Relaxed structures from a DFT study of the aqueous equilibrium [Cu(H2O)6]²⁺ + CHO2⁻ ⇌ [Cu(CHO2)(H2O)5]⁺ + H2O; ligand, in any protonation state: formate

They can include metastable forms and fragments. Learned potentials proposed many of the starting structures.

A dissolved species (1 C, 1 Cu, 11 H and 7 O atoms, charge +1, doublet), relaxed in B3LYP-D4 in a continuum of water:
20
pbc="F F F"
Cu 0.019 -0.335 0.03
O -1.42 0.986 -0.218
C -1.335 2.255 -0.116
O -0.309 2.911 0.154
H -2.288 2.798 -0.29
O 0.402 -0.392 -2.287
O 1.482 1.036 0.352
O -0.453 -0.446 2.337
O -1.368 -1.84 -0.23
O 1.392 -1.812 0.304
H 1.284 -0.728 -2.511
H 0.373 0.496 -2.678
H 0.957 1.893 0.292
H 2.119 1.056 -0.381
H -0.896 0.362 2.638
H 0.35 -0.499 2.879
H -2.117 -1.542 -0.773
H -1.759 -2.096 0.622
H 1.259 -2.578 -0.279
H 2.309 -1.525 0.156

A dissolved species (1 C, 1 Cu, 9 H and 6 O atoms, charge +1, doublet), relaxed in B3LYP-D4 in a continuum of water:
17
pbc="F F F"
Cu -0.438 -0.082 0.179
O -0.245 0.714 -1.6
C 0.399 1.771 -1.919
O 0.992 2.541 -1.14
H 0.407 1.992 -3.007
O -1.76 -1.36 -0.666
O -0.911 -0.906 1.966
O 0.402 1.458 1.134
O 1.382 -1.413 -0.022
H 1.162 1.189 1.676
H -1.668 -1.398 -1.633
H 1.787 -1.646 0.829
H -0.881 -0.279 2.709
H 0.763 2.014 0.374
H 2.095 -0.993 -0.529
H -1.79 -1.32 2.006
H -1.695 -2.28 -0.357

A dissolved species (1 C, 1 Cu, 7 H and 5 O atoms, charge +1, doublet), relaxed in B3LYP-D4 in a continuum of water:
14
pbc="F F F"
Cu 0.227 -0.317 -0.154
O -0.631 1.307 -0.762
C -1.652 1.894 -0.256
O -2.319 1.507 0.718
H -1.934 2.836 -0.771
O 1.467 -0.101 -1.695
O 1.263 -1.929 0.398
O -1.132 -0.726 1.204
H 2.389 -0.392 -1.582
H 1.504 0.807 -2.043
H 1.077 -2.261 1.293
H 2.232 -1.866 0.329
H -0.778 -0.86 2.1
H -1.713 0.101 1.22

A dissolved species (1 C, 1 Cu, 11 H and 7 O atoms, charge +1, doublet), relaxed in B3LYP-D4 in a continuum of water:
20
pbc="F F F"
Cu 0.037 -0.129 0.177
O -1.175 1.414 0.346
C -1.575 2.199 -0.576
O -1.284 2.131 -1.787
H -2.249 3.013 -0.232
O 0.226 0.018 -1.83
O 1.948 1.226 0.503
O -0.115 -0.314 2.215
O -1.758 -1.624 -0.117
O 1.277 -1.752 0.221
H 1.144 0.19 -2.098
H -0.295 0.857 -2.025
H 2.568 1.224 -0.243
H 2.485 0.972 1.269
H -0.121 -1.236 2.522
H -0.929 0.086 2.564
H -1.757 -2.013 -1.005
H -1.731 -2.387 0.482
H 1.096 -2.377 -0.502
H 2.209 -1.498 0.115

A dissolved species with 12 outer waters (1 C, 1 Cu, 35 H and 19 O atoms, charge +1, doublet), relaxed in B3LYP-D4 in a continuum of water:
56
pbc="F F F"
Cu -0.645 0.371 0.01
O -1.913 1.926 -0.077
C -2.258 2.625 -1.085
O -1.845 2.483 -2.255
H -2.995 3.426 -0.87
O 0.142 0.787 -1.821
O 0.974 1.664 1.165
O -1.52 -0.056 1.794
O -2.31 -1.039 -1.135
O 0.585 -1.238 0.17
H 0.982 1.305 -1.699
H -0.522 1.428 -2.195
H 0.59 2.292 1.826
H 1.662 1.139 1.647
H -1.079 -0.813 2.246
H -2.461 -0.336 1.637
H -2.543 -0.654 -2.015
H -1.816 -1.861 -1.333
H 0.285 -1.951 -0.455
H 1.524 -1.008 -0.1
O -3.977 -0.773 0.965
H -4.328 -1.616 1.289
H -3.51 -0.988 0.118
O 0.808 -1.405 -3.475
H 0.598 -0.606 -2.944
H 1.766 -1.56 -3.335
O -0.381 -2.964 -1.643
H 0.065 -2.539 -2.426
H -0.199 -3.915 -1.689
O -2.783 2.932 2.323
H -3.162 2.218 2.858
H -2.543 2.505 1.467
O 2.385 -1.663 4.103
H 1.509 -1.882 3.703
H 2.179 -1.257 4.958
O -0.152 3.409 2.958
H 0.031 3.152 3.874
H -1.122 3.253 2.835
O 2.371 2.053 -1.069
H 1.931 2.174 -0.188
H 2.711 2.915 -1.349
O 3.063 0.244 2.209
H 3.242 -0.245 1.383
H 2.86 -0.442 2.888
O 3.071 -0.584 -0.525
H 2.998 0.348 -0.824
H 3.31 -1.1 -1.329
O 0.074 -2.117 2.695
H -0.306 -3.009 2.701
H 0.398 -1.969 1.773
O 3.512 -1.975 -2.89
H 4.211 -1.629 -3.468
H 3.694 -2.925 -2.817
O -2.829 0.166 -3.548
H -2.57 1.06 -3.246
H -3.764 0.243 -3.791
